Relaxed structures from a DFT study of an O vacancy near the interface of amorphous Al2O3 on amorphous InGaZn4O7

They can include metastable forms and reference structures, such as a clean host or a free molecule. Learned potentials proposed many of the starting structures, and made any amorphous part.

A reaction's end (Al52Ga11H2In11O154Zn44, charge +2), relaxed in r2SCAN:
274
Lattice="11 0 0 0 11 0 0 0 25.5228" pbc="T T T"
Zn 3.503 4.351 0.049
Zn 0.555 1.36 0.175
O 5.443 3.806 0.164
O 8.583 7.761 0.194
Al 10.652 4.579 0.343
Zn 2.237 6.928 0.338
Zn 5.09 8.631 0.399
Ga 6.634 0.493 0.507
Zn 10.517 7.874 0.543
O 7.031 9.732 0.558
In 7.569 5.83 0.688
O 3.199 8.818 0.787
Zn 8.6 2.311 1.396
O 2.971 5.583 1.427
O 6.001 7.204 1.445
O 3.9 1.877 1.659
O 10.416 1.565 1.799
O 7.741 3.98 2.05
O 6.855 1.363 2.108
O 10.831 4.46 2.135
O 0.862 7.575 2.124
In 7.741 8.454 2.118
In 5.681 3.184 2.25
Zn 4.442 6.507 2.37
Zn 1.341 5.674 2.581
O 8.669 6.59 2.575
Zn 2.362 8.868 2.615
Zn 10.682 10.882 2.702
O 9.546 9.343 2.935
Ga 3.038 0.951 3.01
O 1.655 10.666 2.985
Zn 0.316 2.758 3.163
O 4.854 4.866 3.303
In 8.938 4.798 3.627
Zn 10.483 7.678 3.558
O 3.782 7.892 3.621
O 6.951 9.606 3.63
Zn 6.291 0.624 3.836
O 2.142 2.401 3.814
O 4.374 10.976 3.801
O 5.466 2.504 4.356
O 1.946 5.449 4.447
Zn 5.267 8.948 4.393
In 3.426 3.825 4.639
Ga 8.654 10.031 4.572
O 10.288 0.18 4.729
O 10.194 3.356 4.711
Zn 5.744 5.736 4.8
O 0.936 8.402 4.873
O 9.955 6.308 5.029
Zn 1.065 10.363 5.016
Zn 2.602 7.283 5.08
O 7.672 0.449 5.327
O 7.564 5 5.268
O 6.364 7.38 5.503
Zn 4.259 0.483 5.684
In 0.375 4.821 5.745
O 8.934 8.66 5.774
Zn 9.428 1.567 5.864
Ga 8.144 6.877 5.853
In 6.438 3.233 6.139
O 4.642 4.65 6.073
O 2.397 0.175 6.175
O 5.074 9.742 6.169
In 10.764 7.981 6.605
O 1.81 3.547 6.66
O 3.239 7.704 6.849
Zn 6.645 10.785 6.862
O 5.376 1.447 7
Zn 1.5 1.624 6.969
O 8.196 2.445 7.114
Zn 5.293 8.108 7.148
O 0.591 6.163 7.419
Zn 2.766 9.572 7.409
O 10.704 1.415 7.575
O 8.745 6.906 7.687
O 0.793 9.348 7.708
Zn 4.66 5.084 7.955
O 6.249 4.022 8.197
Zn 2.321 6.819 8.277
O 5.586 6.748 8.447
O 6.771 9.677 8.429
Zn 4.215 1.169 8.527
Zn 9.733 2.84 8.456
Ga 1.968 3.806 8.51
Zn 6.979 2.279 8.685
Zn 7.307 5.648 8.668
Zn 0.064 10.826 8.683
O 2.556 2.095 8.904
Zn 10.314 5.746 8.917
O 3.817 10.286 8.913
O 3.108 5.096 9.121
In 8.323 8.498 9.078
O 8.825 4.498 9.16
O 0.392 3.974 9.417
O 9.493 10.103 9.711
O 5.679 1.43 9.864
O 2.411 7.634 9.975
Zn 5.631 10.218 10.012
O 8.601 2.04 10.058
O 7.514 7.023 10.322
O 10.464 7.101 10.303
Zn 5.508 7.267 10.294
O 1.12 10.965 10.344
Ga 8.498 0.334 10.742
In 2.818 9.591 10.681
Ga 8.425 3.759 10.832
In 2.175 1.685 10.978
Zn 3.445 5.122 11.162
Ga 1.075 7.283 11.159
O 4.763 8.795 11.214
Ga 5.44 2.462 11.34
O 7.034 10.492 11.337
O 6.709 3.817 11.431
Zn 0.387 4.34 11.367
Zn 10.725 9.885 11.45
O 3.747 3.205 11.571
Zn 8.937 6.826 11.624
O 3.573 0.318 11.735
O 9.554 4.862 11.775
O 4.995 6.064 11.829
O 1.626 5.713 12.076
O 1.194 8.845 12.138
O 9.62 0.311 12.213
O 0.689 2.588 12.166
O 9.135 8.637 12.437
Zn 6.507 5.309 12.735
Zn 4.731 7.714 12.878
Ga 10.187 1.795 13.03
Zn 7.508 9.611 12.954
O 5.694 1.657 13.116
Al 4.179 0.545 13.348
O 8.669 2.846 13.331
O 8.087 6.178 13.658
Zn 9.405 4.727 13.755
O 3.057 7.332 13.827
Zn 4.293 3.3 13.878
Zn 10.141 8.177 13.878
H 1.419 9.837 13.905
Al 1.819 5.925 13.951
O 6.257 8.223 14.106
O 3.199 1.678 14.166
Ga 7.079 2.477 14.168
Zn 1.584 2.731 14.16
O 4.198 9.948 14.192
O 6.173 4.147 14.328
O 2.865 4.507 14.3
O 0.191 4.469 14.351
O 0.559 7.202 14.497
O 0.062 1.474 14.555
H 1.527 10.231 14.563
O 7.049 10.568 14.609
Al 2.894 8.8 14.692
Al 7.556 7.319 14.945
Al 5.649 9.656 15.25
O 8.983 8.23 15.605
O 7.604 1.883 15.874
Al 7.726 0.154 16.092
O 4.657 3.258 16.147
Al 0.239 4.26 16.136
Al 5.898 4.796 16.054
O 9.474 10.836 16.121
Al 10.534 1.28 16.189
O 1.738 3.151 16.241
Al 3.092 4.376 16.181
O 4.357 5.755 16.192
Al 0.297 6.847 16.205
O 1.586 5.66 16.253
O 6.96 6.389 16.298
O 2.927 8.826 16.363
O 5.333 0.165 16.543
O 10.023 5.673 16.582
O 6.138 8.836 16.748
O 10.21 2.965 16.872
Al 9.77 9.256 16.874
O 7.365 4.168 16.971
O 0.315 8.394 17.045
Al 4.825 1.784 17.099
O 0.736 0.661 17.218
Al 8.479 5.453 17.468
Al 1.706 2.013 17.591
Al 7.749 2.566 17.562
Al 3.628 6.24 17.747
Al 1.94 8.8 17.773
O 7.547 10.932 17.848
Al 6.429 7.471 17.905
O 3.325 1.493 17.977
O 3.173 4.57 18.071
Al 5.933 10.197 18.051
O 6.103 2.333 18.275
O 2.48 7.294 18.541
O 5.126 6.485 18.605
O 7.809 6.619 18.644
O 9.454 9.438 18.614
O 8.959 1.852 18.71
O 1.131 2.976 18.947
O 9.146 4.498 18.943
O 2.19 10.099 18.88
Al 10.28 3.092 18.995
Al 8.903 0.115 19.201
O 5.969 8.79 19.156
O 5.048 0.11 19.401
Al 3.308 0.369 19.353
Al 2.529 4.145 19.665
Al 5.687 3.064 19.804
O 1.135 5.363 20.009
Al 9.961 8.417 19.97
O 6.496 4.612 20.102
Al 8.262 5.546 20.136
O 0.7 8.438 20.107
O 3.914 2.998 20.21
Al 5.27 5.865 20.249
O 10.613 0.286 20.28
Al 1.969 7.037 20.303
Al 1.101 10.177 20.442
O 9.519 6.829 20.46
O 7.762 10.94 20.549
Al 5.026 8.598 20.636
O 3.601 5.521 20.658
Al 6.1 0.317 20.934
O 2.386 0.422 20.858
O 10.462 3.091 20.86
O 3.29 8.304 20.972
O 5.92 2.044 21.221
O 5.866 7.145 21.283
Al 0.465 4.473 21.371
O 9.324 9.095 21.478
Al 10.704 1.503 21.646
O 5.288 9.946 21.7
Al 4.298 2.566 21.939
O 2.073 3.831 21.966
O 8.312 5.548 21.997
O 1.798 6.65 22.117
Al 9.012 7.317 22.146
Al 8.447 10.501 22.184
O 0.875 10.058 22.399
O 9.217 1.169 22.519
Al 3.234 5.332 22.514
Al 2.293 0.307 22.642
O 3.94 1.097 22.827
O 4.671 4.067 22.837
Al 2.944 8.051 22.759
O 1.025 1.648 22.907
O 10.712 4.845 22.943
O 6.84 0.286 22.993
O 7.641 7.862 23.087
O 4.177 6.81 23.184
Al 5.961 7.201 23.162
O 10.417 7.522 23.249
Al 8.882 4.609 23.347
O 7.505 3.379 23.406
Al 5.053 10.512 23.422
Al 7.871 1.659 23.545
Al 10.655 9.288 23.504
O 3.228 9.807 23.49
Al 0.768 6.364 23.649
Al 1.577 3.288 23.723
O 9.003 9.931 23.837
Al 5.996 4.192 24.038
O 2.22 5.086 24.067
O 5.738 8.847 24.114
O 1.891 7.86 24.226
O 6.494 5.847 24.271
Al 7.736 8.885 24.557
O 2.966 2.736 24.696
Al 2.119 9.551 25.038
O 5.032 0.385 25.098
O 0.355 3.173 25.079
O 9.042 4.738 25.127
O 0.297 9.517 25.193
O 8.006 1.463 25.266
O 2.158 0.326 25.425
O 0.315 6.146 25.427
Al 3.604 1.362 25.511

A reaction's end (Al52Ga11H2In11O154Zn44, charge +2), relaxed in r2SCAN:
274
Lattice="11 0 0 0 11 0 0 0 25.5228" pbc="T T T"
Al 3.623 1.343 0.025
Zn 3.546 4.36 0.058
Zn 0.556 1.321 0.185
O 5.498 3.858 0.174
O 8.566 7.736 0.185
Al 10.677 4.561 0.363
Zn 2.251 6.94 0.373
Zn 5.091 8.627 0.406
Ga 6.646 0.483 0.523
Zn 10.517 7.878 0.467
O 7.013 9.716 0.588
In 7.567 5.807 0.683
O 3.205 8.82 0.795
Zn 8.614 2.306 1.403
O 2.985 5.576 1.444
O 6.012 7.188 1.447
O 3.938 1.874 1.685
O 10.42 1.554 1.814
O 6.873 1.36 2.12
O 7.756 3.975 2.063
O 0.873 7.583 2.102
In 7.745 8.438 2.13
O 10.842 4.454 2.156
In 5.7 3.183 2.262
Zn 4.455 6.503 2.378
Zn 1.348 5.68 2.58
O 8.696 6.589 2.581
Zn 2.364 8.873 2.62
Zn 10.685 10.88 2.732
Ga 3.05 0.948 3.023
O 9.544 9.341 2.957
O 1.663 10.672 3.001
Zn 0.327 2.752 3.17
O 4.873 4.863 3.313
Zn 10.486 7.662 3.522
In 8.949 4.796 3.633
O 3.794 7.894 3.621
O 6.96 9.588 3.653
Zn 6.311 0.613 3.84
O 2.154 2.403 3.818
O 4.391 10.967 3.803
O 5.469 2.494 4.372
O 1.952 5.454 4.446
Zn 5.261 8.959 4.404
In 3.434 3.832 4.638
Ga 8.662 10.016 4.598
O 10.203 3.354 4.721
O 10.296 0.171 4.758
Zn 5.753 5.743 4.807
O 0.952 8.402 4.843
O 9.961 6.319 5.037
Zn 1.082 10.363 5.032
Zn 2.616 7.281 5.074
O 7.68 0.443 5.34
O 7.572 5 5.27
O 6.376 7.381 5.524
Zn 4.286 0.517 5.675
In 0.381 4.828 5.743
O 8.933 8.662 5.83
Zn 9.432 1.576 5.872
Ga 8.153 6.864 5.874
In 6.446 3.239 6.147
O 4.646 4.659 6.073
O 2.422 0.206 6.163
O 5.055 9.748 6.186
In 10.792 7.986 6.575
O 1.825 3.564 6.651
O 3.258 7.703 6.841
Zn 6.645 10.783 6.868
O 5.397 1.452 7.011
Zn 1.508 1.644 6.954
O 8.202 2.459 7.122
Zn 5.322 8.106 7.158
O 0.589 6.177 7.416
Zn 2.825 9.59 7.372
O 10.714 1.448 7.577
O 8.727 6.856 7.708
O 0.829 9.373 7.653
Zn 4.653 5.097 7.952
O 6.23 4.02 8.199
Zn 2.322 6.832 8.259
O 6.78 9.65 8.418
Zn 4.223 1.205 8.524
Zn 9.721 2.858 8.476
Ga 1.966 3.824 8.501
O 5.582 6.746 8.47
Zn 0.069 10.83 8.619
Zn 6.984 2.304 8.71
Zn 7.292 5.624 8.72
O 2.556 2.113 8.894
Zn 10.267 5.737 8.891
O 3.842 10.313 8.902
O 3.098 5.121 9.122
In 8.34 8.476 9.068
O 8.797 4.478 9.233
O 0.389 4.01 9.397
O 9.496 10.113 9.672
O 5.681 1.415 9.881
O 2.393 7.696 9.944
Zn 5.652 10.226 9.984
O 8.587 2.033 10.06
O 10.444 7.108 10.267
Zn 5.506 7.271 10.311
O 1.154 10.96 10.292
O 7.504 7.051 10.352
In 2.843 9.619 10.65
Ga 8.493 0.332 10.731
Ga 8.432 3.719 10.932
In 2.179 1.695 10.967
Ga 1.071 7.254 11.095
Zn 3.431 5.088 11.163
O 4.76 8.821 11.205
Zn 0.42 4.413 11.345
Zn 10.754 9.959 11.333
O 7.044 10.469 11.332
Ga 5.426 2.454 11.354
O 6.662 3.838 11.396
O 3.73 3.179 11.54
Zn 8.929 6.833 11.649
O 3.515 0.3 11.801
O 9.592 4.896 11.773
O 4.923 6.1 11.858
O 0.683 2.642 12.089
O 1.693 5.763 12.094
O 1.068 8.795 12.138
O 9.639 0.305 12.183
O 9.162 8.588 12.539
Zn 6.424 5.298 12.718
Zn 4.662 7.773 12.86
Zn 7.551 9.555 12.902
Ga 10.205 1.833 12.966
O 5.685 1.634 13.134
O 8.614 2.792 13.081
Al 4.153 0.571 13.395
Zn 10.684 8.276 13.509
O 8.018 6.101 13.587
Zn 9.365 4.771 13.727
O 3.032 7.562 13.893
Zn 4.315 3.266 14.02
O 6.322 8.177 14
Ga 7.121 2.498 14.104
Zn 1.551 2.804 14.1
Al 2.033 6.078 14.052
O 3.159 1.687 14.222
O 0.241 1.269 14.314
O 6.17 4.114 14.322
O 2.792 4.464 14.253
O 4.263 10.011 14.303
O 0.397 6.845 14.381
O 10.851 4 14.47
H 1.387 9.867 14.744
O 7.199 10.473 14.674
Al 7.599 7.221 14.897
Al 2.883 8.989 14.884
H 9.212 10.188 15.04
Al 5.77 9.476 15.12
Al 0.411 0.125 15.523
O 7.72 1.944 15.796
O 8.925 7.974 15.77
O 9.794 10.39 15.793
O 4.619 3.253 16.149
Al 5.92 4.815 16.053
O 4.355 5.691 16.094
O 1.895 5.945 16.101
Al 0.343 6.754 16.146
Al 7.281 0.334 16.169
Al 10.919 3.953 16.194
Al 3.027 4.38 16.172
O 6.771 6.437 16.199
O 1.577 3.219 16.294
O 3.068 8.703 16.539
O 5.51 0.33 16.586
O 10.185 5.566 16.714
O 6.062 8.881 16.735
O 7.467 4.247 16.926
O 0.342 8.307 17.01
Al 9.686 8.98 16.962
O 0.876 0.531 17.067
Al 4.87 1.883 17.203
O 9.909 3.01 17.215
Al 8.066 2.666 17.504
Al 1.646 1.977 17.564
Al 8.629 5.397 17.605
Al 3.512 6.318 17.553
Al 6.381 7.418 17.799
O 7.687 10.83 17.789
Al 1.927 8.728 17.853
O 3.312 1.5 17.953
O 3.101 4.613 18.009
Al 5.987 10.167 18.081
O 6.241 2.417 18.236
O 5.034 6.488 18.5
O 7.788 6.613 18.566
O 2.428 7.227 18.599
O 9.53 9.425 18.663
O 2.205 10.083 18.896
O 8.857 1.845 18.968
O 1.109 2.886 18.967
Al 10.234 3.058 19.118
O 9.136 4.53 19.133
O 5.974 8.753 19.139
Al 8.941 0.104 19.246
Al 3.33 0.37 19.332
O 5.091 0.133 19.365
Al 2.53 4.132 19.597
Al 5.793 3.085 19.785
O 6.48 4.68 20.113
O 1.123 5.289 20.051
O 0.739 8.405 20.141
Al 10.011 8.48 20.072
O 3.979 3.036 20.15
Al 8.174 5.611 20.197
Al 5.202 5.894 20.153
O 10.67 0.248 20.291
Al 2.008 6.961 20.336
O 9.355 6.962 20.476
Al 1.171 10.149 20.472
O 3.563 5.533 20.648
Al 5.036 8.595 20.627
O 7.772 10.797 20.57
Al 6.132 0.314 20.942
O 2.439 0.432 20.854
O 10.51 3.032 20.95
O 3.303 8.298 20.988
O 5.958 2.047 21.196
O 5.859 7.121 21.242
Al 0.531 4.39 21.43
O 9.518 9.16 21.644
Al 10.74 1.434 21.691
O 5.287 9.952 21.687
Al 4.309 2.586 21.896
O 2.149 3.769 22.018
O 8.362 5.548 22.052
O 1.815 6.621 22.144
Al 9.027 7.294 22.207
Al 8.43 10.468 22.243
O 0.947 10.049 22.395
O 9.229 1.124 22.534
Al 3.267 5.314 22.528
Al 2.345 0.307 22.64
O 3.981 1.112 22.808
O 4.71 4.067 22.826
Al 2.961 8.044 22.769
O 6.838 0.292 22.987
O 1.058 1.61 22.957
O 10.765 4.807 22.981
O 7.629 7.929 23.027
Al 5.971 7.199 23.13
O 4.199 6.804 23.179
O 10.43 7.482 23.298
O 7.539 3.368 23.407
Al 8.938 4.573 23.368
Al 10.626 9.29 23.421
Al 5.064 10.521 23.421
O 3.255 9.814 23.506
Al 7.887 1.648 23.554
Al 0.805 6.34 23.678
Al 1.627 3.259 23.77
O 8.977 9.934 23.909
Al 6.031 4.202 24.023
O 2.261 5.07 24.092
O 5.748 8.843 24.12
O 6.533 5.862 24.24
O 1.924 7.844 24.241
Al 7.711 8.876 24.573
O 3.021 2.724 24.73
Al 2.12 9.547 25.032
O 5.049 0.384 25.104
O 0.395 3.152 25.116
O 9.066 4.71 25.148
O 0.298 9.521 25.131
O 8.01 1.457 25.276
O 0.339 6.126 25.448
O 2.178 0.311 25.477

A reaction's end (Al52Ga11H2In11O154Zn44, charge +2), relaxed in r2SCAN:
274
Lattice="11 0 0 0 11 0 0 0 25.5228" pbc="T T T"
Zn 3.512 4.339 0.053
Zn 0.563 1.347 0.181
O 5.453 3.797 0.172
O 8.594 7.751 0.203
Al 10.661 4.567 0.349
Zn 2.249 6.92 0.349
Zn 5.101 8.626 0.41
Ga 6.647 0.485 0.513
Zn 10.528 7.863 0.544
O 7.044 9.724 0.567
In 7.582 5.823 0.695
O 3.21 8.81 0.795
Zn 8.612 2.304 1.4
O 2.981 5.571 1.434
O 6.015 7.198 1.454
O 3.909 1.87 1.665
O 10.426 1.556 1.806
O 6.868 1.357 2.114
O 7.753 3.974 2.056
O 10.839 4.449 2.143
O 0.874 7.566 2.128
In 7.753 8.448 2.127
In 5.693 3.175 2.253
Zn 4.452 6.5 2.371
Zn 1.349 5.665 2.583
O 8.684 6.585 2.584
Zn 2.37 8.863 2.62
Zn 10.694 10.876 2.714
O 9.557 9.338 2.946
Ga 3.049 0.943 3.017
O 1.666 10.661 2.993
Zn 0.326 2.748 3.169
O 4.868 4.858 3.301
In 8.95 4.791 3.632
Zn 10.492 7.669 3.558
O 3.796 7.888 3.62
O 6.964 9.603 3.638
Zn 6.304 0.617 3.841
O 2.152 2.395 3.82
O 4.386 10.97 3.808
O 5.475 2.496 4.361
O 1.957 5.442 4.448
Zn 5.275 8.949 4.394
In 3.441 3.819 4.633
Ga 8.666 10.028 4.582
O 10.301 0.176 4.742
O 10.205 3.349 4.718
Zn 5.76 5.73 4.793
O 0.946 8.398 4.87
O 9.965 6.304 5.035
Zn 1.077 10.358 5.029
Zn 2.611 7.279 5.072
O 7.686 0.45 5.333
O 7.575 4.992 5.271
O 6.377 7.374 5.5
Zn 4.278 0.486 5.691
In 0.386 4.817 5.746
O 8.941 8.656 5.786
Zn 9.441 1.566 5.874
Ga 8.154 6.869 5.86
In 6.452 3.227 6.142
O 4.654 4.647 6.065
O 2.414 0.184 6.176
O 5.098 9.745 6.173
In 10.775 7.982 6.602
O 1.816 3.548 6.673
O 3.257 7.713 6.834
Zn 6.664 10.788 6.873
O 5.39 1.45 7.011
Zn 1.51 1.626 6.973
O 8.208 2.443 7.124
Zn 5.31 8.107 7.141
O 0.599 6.165 7.417
Zn 2.781 9.578 7.408
O 10.719 1.425 7.592
O 8.749 6.892 7.693
O 0.802 9.366 7.688
Zn 4.676 5.089 7.938
O 6.258 4.025 8.195
Zn 2.334 6.819 8.248
O 5.598 6.749 8.441
O 6.802 9.685 8.44
Zn 4.224 1.184 8.537
Zn 9.737 2.84 8.473
Ga 1.971 3.809 8.521
Zn 6.989 2.289 8.699
Zn 7.318 5.641 8.685
Zn 0.077 10.826 8.691
O 2.567 2.107 8.93
Zn 10.312 5.734 8.906
O 3.828 10.301 8.905
O 3.122 5.109 9.102
In 8.35 8.492 9.088
O 8.831 4.489 9.19
O 0.409 3.998 9.443
O 9.514 10.104 9.722
O 5.69 1.435 9.88
O 2.403 7.67 9.93
Zn 5.658 10.236 10.011
O 8.608 2.043 10.072
O 7.518 7.028 10.331
O 10.437 7.112 10.272
Zn 5.521 7.278 10.28
O 1.127 10.969 10.358
Ga 8.51 0.336 10.742
In 2.829 9.609 10.671
Ga 8.44 3.752 10.873
In 2.17 1.698 11.002
Zn 3.489 5.139 11.101
Ga 1.056 7.309 11.09
O 4.773 8.817 11.177
Ga 5.45 2.479 11.349
O 7.063 10.474 11.349
O 6.701 3.849 11.408
Zn 0.392 4.351 11.402
Zn 10.735 9.901 11.476
O 3.759 3.237 11.581
Zn 8.933 6.825 11.64
O 3.575 0.33 11.738
O 9.564 4.877 11.805
O 4.992 6.101 11.841
O 1.663 5.756 12.03
O 1.189 8.823 12.136
O 9.61 0.306 12.232
O 0.662 2.584 12.167
O 9.191 8.616 12.475
Zn 6.495 5.311 12.736
Zn 4.836 7.801 12.851
Zn 7.623 9.677 12.988
O 5.695 1.668 13.118
Ga 10.165 1.797 13.064
Al 4.18 0.603 13.344
O 8.617 2.822 13.282
O 8.067 6.174 13.66
Zn 9.359 4.712 13.793
Al 1.996 6.077 13.815
O 3.144 7.462 13.792
Zn 4.246 3.368 13.871
Zn 10.225 8.112 13.887
H 1.457 9.813 13.872
O 3.165 1.745 14.107
O 6.297 8.273 14.115
Ga 7.061 2.472 14.193
Zn 1.517 2.745 14.181
O 4.248 10.029 14.215
O 6.146 4.151 14.329
O 2.823 4.598 14.325
O 0.06 4.261 14.419
O 0.63 7.088 14.505
H 1.536 10.237 14.519
O 0.054 1.385 14.561
O 7.105 10.615 14.624
Al 2.965 8.892 14.716
Al 7.57 7.327 14.948
Al 5.704 9.705 15.253
O 9.024 8.209 15.588
O 7.636 1.906 15.898
Al 7.752 0.177 16.132
O 4.638 3.265 16.144
Al 5.87 4.804 16.061
Al 10.561 1.242 16.211
O 1.746 3.105 16.244
Al 0.216 4.219 16.181
Al 3.046 4.382 16.214
O 4.322 5.761 16.213
Al 0.309 6.787 16.226
O 9.485 10.817 16.167
O 6.937 6.405 16.294
O 1.524 5.567 16.435
O 2.943 8.861 16.379
O 5.367 0.191 16.55
O 9.977 5.66 16.556
O 6.172 8.861 16.749
O 10.224 2.916 16.944
Al 9.789 9.225 16.881
O 7.343 4.181 16.975
O 0.334 8.358 17.034
Al 4.835 1.804 17.113
O 0.771 0.625 17.229
Al 8.463 5.458 17.469
Al 1.721 1.99 17.61
Al 7.766 2.593 17.592
Al 3.636 6.207 17.795
Al 1.95 8.79 17.784
Al 6.428 7.476 17.903
O 7.557 10.934 17.879
O 3.343 1.48 17.992
O 3.216 4.529 18.113
Al 5.943 10.206 18.063
O 6.111 2.345 18.287
O 5.146 6.47 18.617
O 7.81 6.624 18.648
O 2.502 7.291 18.558
O 9.467 9.419 18.622
O 8.943 1.849 18.762
O 9.139 4.485 18.938
O 2.209 10.084 18.898
O 1.145 2.953 18.968
Al 10.284 3.074 19.004
Al 8.909 0.102 19.215
O 5.951 8.786 19.152
O 5.066 0.113 19.418
Al 3.324 0.36 19.37
Al 2.54 4.117 19.697
Al 5.698 3.055 19.825
O 1.148 5.353 20.017
Al 9.972 8.405 19.98
O 6.51 4.603 20.12
Al 8.268 5.537 20.14
O 0.71 8.426 20.113
O 3.928 2.973 20.241
O 10.626 0.274 20.288
Al 5.286 5.856 20.263
Al 1.976 7.028 20.314
O 9.526 6.817 20.466
Al 1.116 10.165 20.453
Al 5.028 8.591 20.643
O 7.773 10.908 20.567
O 3.619 5.507 20.674
O 2.399 0.412 20.872
O 10.466 3.087 20.871
Al 6.116 0.304 20.951
O 3.296 8.293 20.986
O 5.945 2.034 21.24
O 5.877 7.142 21.292
Al 0.47 4.468 21.378
O 9.349 9.082 21.496
Al 10.712 1.495 21.651
O 5.294 9.936 21.711
Al 4.324 2.547 21.961
O 2.077 3.825 21.969
O 8.322 5.538 22.005
O 1.808 6.639 22.127
Al 9.024 7.303 22.155
Al 8.461 10.484 22.198
O 0.89 10.043 22.408
O 9.227 1.156 22.525
Al 3.245 5.32 22.523
Al 2.303 0.296 22.654
O 3.954 1.081 22.844
Al 2.954 8.039 22.77
O 1.034 1.637 22.913
O 4.682 4.054 22.853
O 6.85 0.272 23.006
O 10.721 4.834 22.954
O 7.653 7.856 23.093
O 4.189 6.798 23.194
Al 5.972 7.193 23.17
O 10.427 7.506 23.262
O 7.516 3.369 23.415
Al 8.893 4.599 23.355
Al 5.062 10.499 23.434
Al 7.881 1.649 23.55
Al 10.665 9.274 23.507
O 3.239 9.793 23.502
Al 1.585 3.277 23.728
Al 0.779 6.351 23.66
O 9.015 9.921 23.851
Al 6.01 4.185 24.048
O 2.23 5.073 24.074
O 5.75 8.835 24.125
O 1.901 7.847 24.236
O 6.507 5.839 24.279
Al 7.746 8.875 24.566
O 2.975 2.724 24.701
Al 2.129 9.539 25.046
O 5.041 0.371 25.111
O 0.364 3.161 25.085
O 9.052 4.728 25.135
O 0.307 9.506 25.198
O 8.018 1.455 25.272
O 2.167 0.315 25.431
O 0.327 6.132 25.438
Al 3.614 1.351 25.517
